Relaxed structures from a DFT study of S on N's site in ZrN (Fm-3m)

They can include metastable forms and reference structures, such as a clean host or a free molecule. Learned potentials proposed many of the starting structures, and made any amorphous part.

A periodic cell (N63SZr64), relaxed in PBEsol:
128
Lattice="0 9.1045 9.1045 9.1045 0 9.1045 9.1045 9.1045 0" pbc="T T T"
Zr 0.026 0.026 0.026
Zr 4.525 4.524 0.025
S 2.276 2.275 2.275
N 4.561 4.561 2.275
Zr 6.838 4.568 2.275
Zr 4.569 6.837 2.275
N 6.828 6.827 2.275
Zr 9.087 6.817 2.275
Zr 6.818 9.086 2.275
N 9.095 9.094 2.275
Zr 4.525 0.026 4.524
Zr 0.026 4.525 4.524
Zr 4.525 4.525 4.524
Zr 9.131 9.13 4.524
N 4.561 2.275 4.56
Zr 6.838 2.275 4.568
N 2.276 4.561 4.56
N 6.831 4.553 4.553
Zr 2.276 6.837 4.568
N 4.554 6.83 4.553
Zr 6.828 6.827 4.586
N 9.102 6.824 4.553
Zr 11.38 6.817 4.568
N 6.825 9.101 4.553
N 11.38 9.094 4.56
Zr 6.818 11.38 4.568
N 9.095 11.38 4.56
Zr 11.38 11.38 4.752
Zr 4.569 2.275 6.837
N 6.828 2.275 6.827
Zr 9.087 2.275 6.817
Zr 2.276 4.568 6.837
N 4.554 4.554 6.83
Zr 6.828 4.586 6.827
N 9.102 4.554 6.824
Zr 11.38 4.568 6.817
N 2.276 6.827 6.827
Zr 4.586 6.827 6.827
N 6.828 6.827 6.827
Zr 9.069 6.827 6.827
N 11.38 6.827 6.827
Zr 2.276 9.087 6.817
N 4.554 9.101 6.824
Zr 6.828 9.069 6.827
N 9.102 9.101 6.83
Zr 11.38 9.086 6.837
N 13.659 9.101 6.83
Zr 4.569 11.38 6.817
N 6.828 11.38 6.827
Zr 9.087 11.38 6.837
N 9.102 13.658 6.83
N 11.38 11.38 6.901
Zr 6.818 2.275 9.086
N 9.095 2.275 9.094
Zr 9.131 4.524 9.13
N 6.825 4.554 9.101
N 11.38 4.56 9.094
Zr 2.276 6.817 9.086
N 4.554 6.824 9.101
Zr 6.828 6.827 9.069
N 9.102 6.83 9.101
Zr 11.38 6.837 9.086
N 13.659 6.83 9.101
N 2.276 9.094 9.094
Zr 4.525 9.13 9.13
N 6.831 9.101 9.101
Zr 9.129 9.129 9.129
N 11.38 9.109 9.108
Zr 13.631 9.129 9.129
N 15.93 9.101 9.101
N 4.561 11.38 9.094
Zr 6.838 11.38 9.086
N 9.109 11.38 9.108
Zr 11.38 11.38 9.072
N 13.651 11.38 9.108
Zr 9.129 13.63 9.129
Zr 13.631 13.63 9.129
N 6.831 13.658 9.101
N 11.38 13.651 9.108
N 9.102 15.929 9.101
Zr 6.818 4.568 11.379
N 9.095 4.561 11.379
Zr 11.38 4.752 11.379
Zr 4.569 6.817 11.379
N 6.828 6.827 11.379
Zr 9.087 6.837 11.379
N 11.38 6.901 11.379
N 4.561 9.094 11.379
Zr 6.838 9.087 11.379
N 9.109 9.109 11.379
Zr 11.38 9.073 11.379
N 13.651 9.109 11.379
Zr 4.753 11.38 11.38
N 6.902 11.38 11.379
Zr 9.073 11.38 11.379
N 11.38 11.38 11.379
Zr 13.687 11.38 11.379
N 15.859 11.38 11.379
Zr 18.008 11.38 11.379
N 9.109 13.65 11.379
Zr 11.38 13.687 11.379
N 13.651 13.651 11.379
N 11.38 15.858 11.379
Zr 11.38 18.007 11.379
Zr 9.129 9.129 13.63
Zr 13.631 9.129 13.63
Zr 9.129 13.63 13.63
Zr 13.631 13.63 13.63
N 9.102 6.83 13.658
N 6.831 9.101 13.658
N 11.38 9.109 13.65
N 9.109 11.38 13.65
Zr 11.38 11.38 13.686
N 13.651 11.38 13.65
N 11.38 13.651 13.65
N 15.93 13.658 13.658
N 13.659 15.929 13.658
Zr 15.933 15.932 13.69
N 9.102 9.101 15.929
N 11.38 11.38 15.858
N 13.659 13.658 15.929
Zr 15.932 13.69 15.932
Zr 13.691 15.932 15.931
N 15.932 15.932 15.932
Zr 18.174 15.932 15.932
Zr 15.932 18.173 15.932
Zr 11.38 11.379 18.007
Zr 15.932 15.932 18.173
